Relaxed structures from a DFT study of interstitial N at the coincidence interface of C54 TiSi2(001) with Ta-terminated WC-type TaN(0001)

They can include metastable forms and reference structures, such as a clean host or a free molecule. Learned potentials proposed many of the starting structures, and made any amorphous part.

A slab (N58Si84Ta76Ti42), relaxed in r2SCAN with the first 59 atoms held:
260
Lattice="11.873 4.1324 0 2.3153 12.3972 0 0 0 34.83" pbc="T T F"
N 11.844 4.145 13.745
N 8.96 4.377 13.738
N 6.085 4.59 13.733
N 10.556 6.762 13.746
N 7.686 6.989 13.722
N 4.837 7.207 13.717
N 1.982 7.398 13.747
N 12.201 9.172 13.735
N 6.466 9.595 13.705
N 3.54 9.807 13.711
N 9.671 14.342 13.713
N 4.454 2.196 13.775
N 1.575 2.393 13.783
N 3.201 4.788 13.755
N 9.325 9.377 13.777
N 10.945 11.767 13.788
N 8.063 11.978 13.762
N 5.159 12.203 13.761
N 12.563 14.166 13.763
Ta 7.452 3.585 15.12
Ta 4.952 8.907 15.101
Ta 4.6 3.892 15.247
Ta 1.677 4.059 15.21
Ta 11.893 5.793 15.221
Ta 8.993 6.063 15.205
Ta 6.201 6.26 15.228
Ta 3.402 6.442 15.21
Ta 10.73 8.451 15.205
Ta 7.803 8.623 15.22
Ta 2.095 9.028 15.248
Ta 12.369 10.837 15.216
Ta 6.556 11.261 15.179
Ta 3.634 11.432 15.209
Ta 11.091 13.462 15.218
Ta 8.157 13.649 15.183
Ta 2.965 1.464 15.34
Ta 9.436 11.041 15.331
Ta 12.641 15.888 15.252
Si 10.111 5.504 17.448
Si 2.297 7.098 17.423
Si 11.968 9.564 17.449
Si 7.32 9.838 17.435
Si 5.025 10.939 17.399
Si 9.688 13.972 17.405
Si 5.088 2.686 17.46
Si 5.08 5.472 17.479
Si 7.348 7.04 17.46
Si 12.4 7.008 17.458
Ti 7.539 4.386 17.619
Ti 4.884 8.118 17.614
Si 2.646 9.87 17.597
Si 12.076 15.005 17.581
Ti 2.792 4.176 17.679
Ti 9.619 8.371 17.657
Ti 11.904 12.332 17.666
Ti 2.766 12.532 17.655
Ti 7.364 12.45 17.655
Si 2.771 1.491 17.88
Si 9.625 11.016 17.877
Ta 2.973 1.469 6.51
Ta 7.47 3.642 6.503
Ta 4.588 3.86 6.507
Ta 1.707 4.078 6.51
Ta 11.966 5.819 6.509
Ta 9.086 6.036 6.504
Ta 6.204 6.253 6.501
Ta 3.323 6.47 6.504
Ta 10.701 8.429 6.508
Ta 7.821 8.647 6.503
Ta 4.939 8.864 6.5
Ta 2.058 9.081 6.504
Ta 12.316 10.82 6.508
Ta 9.436 11.039 6.509
Ta 6.555 11.258 6.506
Ta 3.674 11.475 6.505
Ta 11.05 13.43 6.507
Ta 8.169 13.648 6.508
Ta 12.666 15.823 6.505
N 4.471 2.192 7.983
N 1.591 2.411 7.985
N 11.849 4.152 7.981
N 8.969 4.368 7.977
N 6.086 4.585 7.976
N 3.206 4.802 7.981
N 10.585 6.762 7.981
N 7.704 6.979 7.975
N 4.822 7.195 7.973
N 1.941 7.413 7.979
N 12.2 9.153 7.983
N 9.32 9.373 7.981
N 6.439 9.59 7.975
N 3.556 9.807 7.976
N 10.934 11.763 7.983
N 8.055 11.981 7.982
N 5.172 12.2 7.981
N 12.549 14.155 7.979
N 9.668 14.371 7.98
Ta 2.971 1.469 9.411
Ta 7.468 3.642 9.397
Ta 4.586 3.859 9.404
Ta 1.706 4.077 9.408
Ta 11.964 5.819 9.407
Ta 9.084 6.036 9.399
Ta 6.204 6.253 9.395
Ta 3.322 6.469 9.399
Ta 10.7 8.429 9.405
Ta 7.821 8.647 9.398
Ta 4.939 8.864 9.392
Ta 2.058 9.08 9.4
Ta 12.316 10.82 9.406
Ta 9.436 11.039 9.409
Ta 6.554 11.258 9.401
Ta 3.672 11.475 9.401
Ta 11.05 13.429 9.404
Ta 8.168 13.647 9.404
Ta 12.665 15.823 9.402
N 4.823 7.195 10.845
N 6.442 9.592 10.847
N 3.555 9.808 10.849
N 4.466 2.191 10.867
N 1.59 2.409 10.869
N 11.846 4.152 10.86
N 8.968 4.368 10.852
N 6.084 4.584 10.852
N 3.205 4.799 10.859
N 10.582 6.762 10.859
N 7.703 6.98 10.851
N 1.944 7.412 10.858
N 12.2 9.154 10.862
N 9.322 9.376 10.861
N 10.935 11.761 10.864
N 8.057 11.98 10.861
N 5.171 12.204 10.863
N 12.551 14.155 10.859
N 9.668 14.368 10.854
Ta 2.965 1.468 12.334
Ta 7.467 3.639 12.291
Ta 4.583 3.855 12.313
Ta 1.704 4.075 12.317
Ta 11.957 5.819 12.316
Ta 9.082 6.037 12.303
Ta 6.2 6.252 12.294
Ta 3.327 6.464 12.304
Ta 10.699 8.433 12.312
Ta 7.825 8.654 12.299
Ta 4.942 8.866 12.281
Ta 2.059 9.081 12.308
Ta 12.321 10.821 12.314
Ta 9.443 11.039 12.332
Ta 6.557 11.261 12.303
Ta 3.67 11.477 12.304
Ta 11.054 13.424 12.311
Ta 8.168 13.643 12.307
Ta 12.662 15.821 12.311
Ti 3.792 6.25 19.62
Ti 8.613 6.255 19.616
Si 8.686 3.513 19.706
Si 6.183 4.847 19.686
Si 10.97 4.838 19.723
Si 1.405 4.876 19.692
Si 10.999 7.625 19.68
Si 6.228 7.657 19.691
Si 3.728 8.991 19.705
Ti 6.156 10.381 19.697
Si 13.293 11.804 19.724
Ti 8.564 14.523 19.712
Ti 1.46 2.145 19.806
Si 3.917 3.48 19.784
Si 8.488 9.028 19.769
Ti 10.945 10.356 19.796
Si 3.854 11.782 19.793
Si 8.533 11.797 19.828
Si 6.192 13.11 19.834
Si 10.865 13.125 19.803
Ti 13.3 14.52 19.778
Si 3.783 4.88 21.845
Si 8.55 4.878 21.831
Ti 6.2 6.246 21.834
Si 3.843 7.626 21.828
Si 8.61 7.626 21.832
Si 6.127 8.971 21.843
Si 1.45 0.724 21.906
Ti 3.849 2.129 21.925
Si 1.502 3.546 21.905
Si 6.27 3.531 21.865
Ti 1.435 6.25 21.862
Ti 10.972 6.249 21.866
Si 10.903 8.953 21.887
Ti 3.788 10.367 21.879
Ti 8.544 10.375 21.907
Si 6.194 11.746 21.9
Si 10.946 11.778 21.89
Si 13.272 13.123 21.882
Si 8.513 13.155 21.906
Ti 10.919 14.546 21.884
Si 13.325 15.909 21.893
Si 4.965 6.916 23.948
Si 0.31 1.432 24.023
Si 2.597 2.813 24.033
Si 7.366 2.807 24.022
Ti 5.014 4.188 23.988
Ti 9.769 4.191 23.993
Si 2.658 5.567 24.024
Si 7.422 5.569 23.998
Si 9.717 6.922 23.978
Ti 2.628 8.312 23.997
Ti 7.375 8.309 23.974
Ti 12.123 8.311 24.021
Si 5.027 9.706 23.971
Si 9.789 9.698 23.999
Si 2.583 11.072 24.035
Si 7.338 11.068 24.016
Si 12.098 11.06 23.982
Ti 4.99 12.457 24.02
Ti 9.741 12.459 24.01
Si 7.392 13.845 24.023
Si 12.147 13.847 23.977
Si 5.036 2.809 26.129
Si 4.974 5.593 26.107
Si 9.756 5.574 26.114
Si 7.292 6.944 26.13
Ti 4.975 8.299 26.084
Ti 9.739 8.298 26.139
Si 7.406 9.694 26.105
Si 12.105 9.745 26.127
Si 5.007 11.023 26.125
Si 9.708 11.056 26.115
Ti 12.136 12.468 26.099
Si 12.142 15.183 26.118
Si 2.7 1.442 26.154
Ti 2.61 4.184 26.23
Ti 7.398 4.19 26.209
Si 2.546 6.942 26.153
Si 12.094 6.931 26.153
Si 2.692 9.691 26.156
Ti 2.627 12.455 26.23
Ti 7.373 12.467 26.165
Si 9.816 13.827 26.156
Ti 1.452 2.119 28.238
Si 6.007 5.043 28.245
Ti 8.476 6.224 28.231
Si 8.418 8.846 28.239
Si 8.72 11.906 28.244
Ti 8.625 14.545 28.243
Si 8.78 3.332 28.256
Si 4.048 3.435 28.269
Si 10.736 4.947 28.256
Si 1.203 4.972 28.266
Ti 3.74 6.291 28.267
Si 11.009 7.555 28.294
Si 6.121 7.73 28.33
Si 3.962 9.017 28.318
Ti 10.768 10.316 28.274
Ti 6.359 10.446 28.262
Si 4.035 11.646 28.271
Si 13.163 11.748 28.321
Si 10.998 13.038 28.349
Si 6.069 13.221 28.296
Ti 13.374 14.484 28.267
N 8.549 10.377 29.091

A slab (N58Si84Ta76Ti42), relaxed in r2SCAN with the first 59 atoms held:
260
Lattice="11.873 4.1324 0 2.3153 12.3972 0 0 0 34.83" pbc="T T F"
N 11.844 4.145 13.745
N 8.96 4.377 13.738
N 6.085 4.59 13.733
N 10.556 6.762 13.746
N 7.686 6.989 13.722
N 4.837 7.207 13.717
N 1.982 7.398 13.747
N 12.201 9.172 13.735
N 6.466 9.595 13.705
N 3.54 9.807 13.711
N 9.671 14.342 13.713
N 4.454 2.196 13.775
N 1.575 2.393 13.783
N 3.201 4.788 13.755
N 9.325 9.377 13.777
N 10.945 11.767 13.788
N 8.063 11.978 13.762
N 5.159 12.203 13.761
N 12.563 14.166 13.763
Ta 7.452 3.585 15.12
Ta 4.952 8.907 15.101
Ta 4.6 3.892 15.247
Ta 1.677 4.059 15.21
Ta 11.893 5.793 15.221
Ta 8.993 6.063 15.205
Ta 6.201 6.26 15.228
Ta 3.402 6.442 15.21
Ta 10.73 8.451 15.205
Ta 7.803 8.623 15.22
Ta 2.095 9.028 15.248
Ta 12.369 10.837 15.216
Ta 6.556 11.261 15.179
Ta 3.634 11.432 15.209
Ta 11.091 13.462 15.218
Ta 8.157 13.649 15.183
Ta 2.965 1.464 15.34
Ta 9.436 11.041 15.331
Ta 12.641 15.888 15.252
Si 10.111 5.504 17.448
Si 2.297 7.098 17.423
Si 11.968 9.564 17.449
Si 7.32 9.838 17.435
Si 5.025 10.939 17.399
Si 9.688 13.972 17.405
Si 5.088 2.686 17.46
Si 5.08 5.472 17.479
Si 7.348 7.04 17.46
Si 12.4 7.008 17.458
Ti 7.539 4.386 17.619
Ti 4.884 8.118 17.614
Si 2.646 9.87 17.597
Si 12.076 15.005 17.581
Ti 2.792 4.176 17.679
Ti 9.619 8.371 17.657
Ti 11.904 12.332 17.666
Ti 2.766 12.532 17.655
Ti 7.364 12.45 17.655
Si 2.771 1.491 17.88
Si 9.625 11.016 17.877
Ta 2.973 1.469 6.51
Ta 7.47 3.642 6.503
Ta 4.588 3.86 6.507
Ta 1.707 4.078 6.51
Ta 11.966 5.819 6.509
Ta 9.086 6.036 6.504
Ta 6.204 6.253 6.501
Ta 3.323 6.47 6.504
Ta 10.701 8.429 6.508
Ta 7.821 8.647 6.503
Ta 4.939 8.864 6.5
Ta 2.058 9.081 6.504
Ta 12.316 10.82 6.508
Ta 9.436 11.039 6.509
Ta 6.555 11.258 6.506
Ta 3.674 11.475 6.506
Ta 11.05 13.43 6.507
Ta 8.169 13.648 6.508
Ta 12.666 15.823 6.506
N 4.471 2.192 7.983
N 1.591 2.411 7.985
N 11.849 4.152 7.981
N 8.969 4.368 7.977
N 6.086 4.585 7.976
N 3.206 4.802 7.981
N 10.585 6.762 7.981
N 7.704 6.979 7.975
N 4.822 7.195 7.974
N 1.941 7.413 7.979
N 12.2 9.153 7.983
N 9.32 9.373 7.981
N 6.439 9.59 7.975
N 3.556 9.807 7.976
N 10.934 11.763 7.983
N 8.055 11.981 7.982
N 5.172 12.2 7.981
N 12.549 14.155 7.979
N 9.668 14.371 7.98
Ta 2.971 1.469 9.411
Ta 7.468 3.642 9.397
Ta 4.586 3.859 9.404
Ta 1.707 4.077 9.408
Ta 11.964 5.819 9.407
Ta 9.084 6.036 9.399
Ta 6.204 6.253 9.395
Ta 3.322 6.469 9.399
Ta 10.7 8.429 9.405
Ta 7.821 8.647 9.398
Ta 4.939 8.864 9.392
Ta 2.058 9.08 9.4
Ta 12.316 10.82 9.406
Ta 9.436 11.039 9.409
Ta 6.554 11.258 9.401
Ta 3.672 11.475 9.401
Ta 11.05 13.429 9.404
Ta 8.168 13.647 9.404
Ta 12.665 15.823 9.402
N 4.823 7.195 10.845
N 6.442 9.592 10.847
N 3.555 9.808 10.849
N 4.466 2.191 10.867
N 1.59 2.409 10.869
N 11.846 4.152 10.86
N 8.968 4.368 10.852
N 6.084 4.584 10.852
N 3.205 4.799 10.859
N 10.582 6.762 10.859
N 7.703 6.98 10.851
N 1.944 7.412 10.858
N 12.2 9.154 10.862
N 9.322 9.376 10.861
N 10.935 11.761 10.864
N 8.057 11.98 10.861
N 5.171 12.204 10.863
N 12.551 14.155 10.859
N 9.668 14.368 10.854
Ta 2.965 1.468 12.334
Ta 7.467 3.639 12.291
Ta 4.583 3.855 12.313
Ta 1.704 4.075 12.317
Ta 11.957 5.819 12.316
Ta 9.082 6.037 12.303
Ta 6.2 6.252 12.294
Ta 3.327 6.464 12.304
Ta 10.699 8.433 12.312
Ta 7.825 8.654 12.299
Ta 4.942 8.866 12.281
Ta 2.059 9.081 12.308
Ta 12.321 10.821 12.314
Ta 9.443 11.039 12.332
Ta 6.557 11.261 12.303
Ta 3.67 11.477 12.304
Ta 11.054 13.424 12.311
Ta 8.168 13.643 12.307
Ta 12.662 15.821 12.311
Ti 3.794 6.252 19.624
Ti 8.616 6.258 19.616
Si 8.684 3.512 19.701
Si 10.974 4.839 19.719
Si 1.405 4.877 19.7
Si 6.186 4.852 19.688
Si 11.002 7.627 19.677
Si 6.232 7.658 19.697
Si 3.723 8.987 19.706
Ti 6.153 10.377 19.701
Si 13.294 11.8 19.726
Ti 8.564 14.522 19.71
Ti 1.463 2.147 19.804
Si 3.917 3.48 19.78
Si 8.486 9.025 19.773
Ti 10.943 10.354 19.799
Si 3.851 11.777 19.793
Si 8.529 11.79 19.829
Si 6.193 13.105 19.832
Si 10.86 13.119 19.801
Ti 13.297 14.516 19.775
Si 3.789 4.881 21.849
Si 8.551 4.88 21.823
Ti 6.196 6.251 21.845
Si 3.849 7.625 21.841
Si 8.614 7.629 21.841
Si 1.457 0.722 21.896
Ti 3.849 2.131 21.915
Si 1.506 3.546 21.904
Si 6.267 3.534 21.852
Ti 1.434 6.252 21.874
Ti 10.968 6.255 21.857
Si 6.125 8.971 21.859
Si 10.898 8.957 21.901
Ti 3.799 10.356 21.88
Ti 8.55 10.37 21.914
Si 6.195 11.742 21.903
Si 10.95 11.775 21.895
Si 13.273 13.12 21.881
Si 8.515 13.151 21.9
Ti 10.923 14.541 21.875
Si 13.322 15.912 21.876
Si 0.315 1.454 23.98
Si 2.616 2.806 24.05
Si 7.373 2.805 23.985
Ti 5.029 4.194 23.989
Ti 9.778 4.198 23.982
Si 2.675 5.562 24.009
Si 7.438 5.583 23.968
Si 4.969 6.938 23.995
Si 9.732 6.935 24.011
Ti 2.618 8.305 23.997
Ti 7.382 8.316 23.986
Ti 12.139 8.318 24.023
Si 5.022 9.695 24.033
Si 9.795 9.697 24.037
Si 7.325 11.049 24.002
Si 2.578 11.063 23.977
Si 12.083 11.055 24.003
Ti 4.981 12.448 24.022
Ti 9.729 12.443 24.009
Si 7.379 13.838 24.002
Si 12.135 13.83 23.991
Si 5.049 2.771 26.12
Ti 7.42 4.204 26.131
Si 5.07 5.571 26.128
Si 9.862 5.555 26.138
Si 2.584 6.934 26.134
Si 7.396 6.927 26.108
Si 12.193 6.908 26.134
Si 2.592 9.737 26.113
Si 7.33 9.714 26.127
Si 12.112 9.71 26.137
Ti 7.337 12.434 26.116
Ti 12.1 12.438 26.148
Ti 2.624 12.462 26.098
Si 9.764 13.844 26.108
Si 12.067 15.2 26.098
Si 2.741 1.43 26.178
Ti 2.672 4.195 26.232
Ti 4.972 8.307 26.22
Ti 9.761 8.313 26.221
Si 4.906 11.068 26.172
Si 9.653 11.075 26.163
Si 8.744 3.652 28.231
Ti 3.831 6.254 28.218
Ti 8.674 6.275 28.232
Si 10.757 12.991 28.235
Ti 1.541 2.077 28.288
Si 4.083 3.402 28.263
Si 11.031 4.77 28.338
Si 1.235 4.949 28.271
Si 6.143 4.952 28.279
Si 11.147 7.463 28.262
Si 1.53 7.554 28.283
Si 6.413 7.552 28.251
Si 3.567 9.117 28.262
Si 8.374 9.164 28.259
Ti 6.101 10.415 28.282
Ti 10.846 10.36 28.255
Si 3.635 11.743 28.329
Si 6.315 13.155 28.34
Ti 13.113 14.449 28.255
Ti 8.711 14.588 28.265
Si 8.479 11.864 28.36
N 10.92 14.52 29.084

A slab (N58Si84Ta76Ti42), relaxed in r2SCAN with the first 59 atoms held:
260
Lattice="11.873 4.1324 0 2.3153 12.3972 0 0 0 34.83" pbc="T T F"
N 11.844 4.145 13.745
N 8.96 4.377 13.738
N 6.085 4.59 13.733
N 10.556 6.762 13.746
N 7.686 6.989 13.722
N 4.837 7.207 13.717
N 1.982 7.398 13.747
N 12.201 9.172 13.735
N 6.466 9.595 13.705
N 3.54 9.807 13.711
N 9.671 14.342 13.713
N 4.454 2.196 13.775
N 1.575 2.393 13.783
N 3.201 4.788 13.755
N 9.325 9.377 13.777
N 10.945 11.767 13.788
N 8.063 11.978 13.762
N 5.159 12.203 13.761
N 12.563 14.166 13.763
Ta 7.452 3.585 15.12
Ta 4.952 8.907 15.101
Ta 4.6 3.892 15.247
Ta 1.677 4.059 15.21
Ta 11.893 5.793 15.221
Ta 8.993 6.063 15.205
Ta 6.201 6.26 15.228
Ta 3.402 6.442 15.21
Ta 10.73 8.451 15.205
Ta 7.803 8.623 15.22
Ta 2.095 9.028 15.248
Ta 12.369 10.837 15.216
Ta 6.556 11.261 15.179
Ta 3.634 11.432 15.209
Ta 11.091 13.462 15.218
Ta 8.157 13.649 15.183
Ta 2.965 1.464 15.34
Ta 9.436 11.041 15.331
Ta 12.641 15.888 15.252
Si 10.111 5.504 17.448
Si 2.297 7.098 17.423
Si 11.968 9.564 17.449
Si 7.32 9.838 17.435
Si 5.025 10.939 17.399
Si 9.688 13.972 17.405
Si 5.088 2.686 17.46
Si 5.08 5.472 17.479
Si 7.348 7.04 17.46
Si 12.4 7.008 17.458
Ti 7.539 4.386 17.619
Ti 4.884 8.118 17.614
Si 2.646 9.87 17.597
Si 12.076 15.005 17.581
Ti 2.792 4.176 17.679
Ti 9.619 8.371 17.657
Ti 11.904 12.332 17.666
Ti 2.766 12.532 17.655
Ti 7.364 12.45 17.655
Si 2.771 1.491 17.88
Si 9.625 11.016 17.877
Ta 2.973 1.469 6.51
Ta 7.47 3.642 6.503
Ta 4.588 3.86 6.507
Ta 1.707 4.078 6.51
Ta 11.966 5.819 6.509
Ta 9.086 6.036 6.504
Ta 6.204 6.253 6.501
Ta 3.323 6.47 6.504
Ta 10.701 8.429 6.508
Ta 7.821 8.647 6.503
Ta 4.939 8.864 6.5
Ta 2.058 9.081 6.504
Ta 12.316 10.82 6.508
Ta 9.436 11.039 6.509
Ta 6.555 11.258 6.506
Ta 3.674 11.475 6.505
Ta 11.05 13.43 6.507
Ta 8.169 13.648 6.508
Ta 12.666 15.823 6.506
N 4.471 2.192 7.983
N 1.591 2.411 7.985
N 11.849 4.152 7.981
N 8.969 4.368 7.977
N 6.086 4.585 7.976
N 3.206 4.802 7.981
N 10.585 6.762 7.981
N 7.704 6.979 7.975
N 4.822 7.195 7.974
N 1.941 7.413 7.979
N 12.2 9.153 7.983
N 9.32 9.373 7.981
N 6.439 9.59 7.975
N 3.556 9.807 7.976
N 10.934 11.763 7.983
N 8.055 11.981 7.982
N 5.172 12.2 7.981
N 12.549 14.155 7.979
N 9.668 14.371 7.98
Ta 2.971 1.469 9.411
Ta 7.468 3.642 9.397
Ta 4.586 3.859 9.404
Ta 1.707 4.077 9.408
Ta 11.964 5.819 9.407
Ta 9.084 6.036 9.399
Ta 6.204 6.253 9.395
Ta 3.322 6.469 9.399
Ta 10.7 8.429 9.405
Ta 7.821 8.647 9.398
Ta 4.939 8.864 9.392
Ta 2.058 9.08 9.4
Ta 12.316 10.82 9.406
Ta 9.436 11.039 9.409
Ta 6.554 11.258 9.401
Ta 3.672 11.475 9.401
Ta 11.05 13.429 9.404
Ta 8.168 13.647 9.404
Ta 12.665 15.823 9.402
N 4.823 7.195 10.845
N 6.442 9.592 10.847
N 3.555 9.808 10.849
N 4.466 2.191 10.867
N 1.59 2.409 10.869
N 11.846 4.152 10.86
N 8.968 4.368 10.852
N 6.084 4.584 10.852
N 3.205 4.799 10.859
N 10.582 6.762 10.859
N 7.703 6.98 10.851
N 1.944 7.412 10.858
N 12.2 9.154 10.862
N 9.322 9.376 10.861
N 10.935 11.761 10.864
N 8.057 11.98 10.861
N 5.171 12.204 10.863
N 12.551 14.155 10.859
N 9.668 14.368 10.854
Ta 2.965 1.468 12.334
Ta 7.467 3.639 12.291
Ta 4.583 3.855 12.313
Ta 1.704 4.075 12.317
Ta 11.957 5.819 12.316
Ta 9.082 6.037 12.303
Ta 6.2 6.252 12.294
Ta 3.327 6.464 12.304
Ta 10.699 8.433 12.312
Ta 7.825 8.654 12.299
Ta 4.942 8.866 12.281
Ta 2.059 9.081 12.308
Ta 12.321 10.821 12.314
Ta 9.443 11.039 12.332
Ta 6.557 11.261 12.303
Ta 3.67 11.477 12.304
Ta 11.054 13.424 12.311
Ta 8.168 13.643 12.307
Ta 12.662 15.821 12.311
Ti 3.791 6.251 19.616
Ti 8.614 6.257 19.619
Si 8.686 3.513 19.705
Si 6.184 4.849 19.686
Si 10.974 4.842 19.721
Si 1.404 4.877 19.695
Si 11 7.626 19.682
Si 6.229 7.655 19.693
Si 3.727 8.99 19.702
Ti 6.154 10.379 19.698
Si 13.293 11.803 19.723
Ti 8.565 14.522 19.712
Ti 1.462 2.147 19.804
Si 3.917 3.478 19.779
Si 8.488 9.026 19.773
Ti 10.942 10.356 19.802
Si 3.855 11.783 19.79
Si 8.532 11.794 19.83
Si 6.195 13.109 19.831
Si 10.865 13.124 19.807
Ti 13.301 14.52 19.775
Si 3.783 4.88 21.838
Si 8.547 4.88 21.832
Ti 6.202 6.244 21.84
Si 3.846 7.625 21.821
Si 8.613 7.628 21.846
Si 6.137 8.969 21.849
Si 1.455 0.725 21.897
Ti 3.848 2.132 21.913
Si 1.5 3.547 21.906
Si 6.273 3.531 21.859
Ti 1.432 6.253 21.865
Ti 10.967 6.253 21.864
Si 10.895 8.954 21.903
Ti 3.794 10.363 21.872
Ti 8.552 10.372 21.914
Si 6.197 11.747 21.898
Si 10.943 11.778 21.9
Si 13.272 13.122 21.875
Si 8.518 13.156 21.908
Ti 10.92 14.549 21.887
Si 13.323 15.913 21.882
Si 4.968 6.925 23.949
Si 0.312 1.444 23.998
Si 2.604 2.802 24.035
Si 7.369 2.819 24.024
Ti 5.016 4.194 23.979
Ti 9.778 4.199 23.984
Si 2.663 5.568 24.007
Si 7.436 5.574 24.002
Si 9.718 6.928 24.007
Ti 2.63 8.31 23.983
Ti 7.375 8.312 23.99
Ti 12.13 8.316 24.03
Si 5.03 9.705 23.978
Si 9.792 9.7 24.042
Si 2.583 11.066 23.996
Si 7.337 11.065 24.003
Si 12.089 11.057 23.994
Ti 4.991 12.458 24.016
Ti 9.734 12.451 24.022
Si 12.142 13.831 23.978
Si 7.39 13.861 24.002
Si 5.012 2.813 26.123
Si 9.826 5.546 26.146
Si 4.997 5.598 26.095
Si 2.559 6.945 26.126
Si 7.305 6.946 26.145
Si 12.154 6.917 26.145
Ti 4.983 8.302 26.104
Si 2.672 9.708 26.122
Si 7.385 9.735 26.129
Si 12.085 9.736 26.137
Si 4.982 11.035 26.135
Ti 7.373 12.466 26.115
Ti 12.104 12.462 26.126
Si 12.141 15.181 26.09
Si 2.726 1.418 26.176
Ti 2.628 4.195 26.212
Ti 7.404 4.198 26.214
Ti 9.739 8.298 26.218
Si 9.661 11.068 26.178
Ti 2.623 12.451 26.153
Si 9.803 13.84 26.157
Ti 6.307 2.241 28.21
Si 8.856 3.306 28.246
Ti 8.524 6.169 28.195
Ti 3.737 6.268 28.248
Si 3.909 11.75 28.237
Ti 1.525 2.116 28.268
Si 3.945 3.409 28.286
Si 10.905 4.858 28.303
Si 1.246 5.007 28.261
Si 5.884 4.968 28.264
Si 11.106 7.478 28.278
Si 6.152 7.629 28.303
Si 1.435 7.679 28.285
Si 3.796 8.983 28.257
Si 8.324 8.952 28.262
Ti 6.189 10.408 28.305
Ti 10.84 10.385 28.285
Si 8.535 11.955 28.345
Si 6.291 13.139 28.329
Si 10.943 13.093 28.333
Ti 13.371 14.509 28.263
N 7.44 4.261 28.648
